Relaxed surfaces of CuIn3Sb2Te2 (P-4m2)

Miller indices refer to the conventional cell with roughly a = 4.6 Å, c = 12.8 Å. A slab's termination, or an adsorbate's site, needn't be the most stable one. Unless it was free, the lattice is the bulk crystal's, which may come from another functional.

A (001) slab (CuIn3Sb2Te2), relaxed in r2SCAN+rVV10 with the first 3 atoms held:
8
Lattice="4.5178 0 0 0 4.5178 0 0 0 25.6916" pbc="T T F"
Sb 0 2.259 11.824
In 0 0 13.488
Sb 2.259 0 15.152
Cu 0 0 7.581
Te 2.259 0 8.36
In 2.259 2.259 10.21
In 2.259 2.259 16.891
Te 0 2.259 18.493
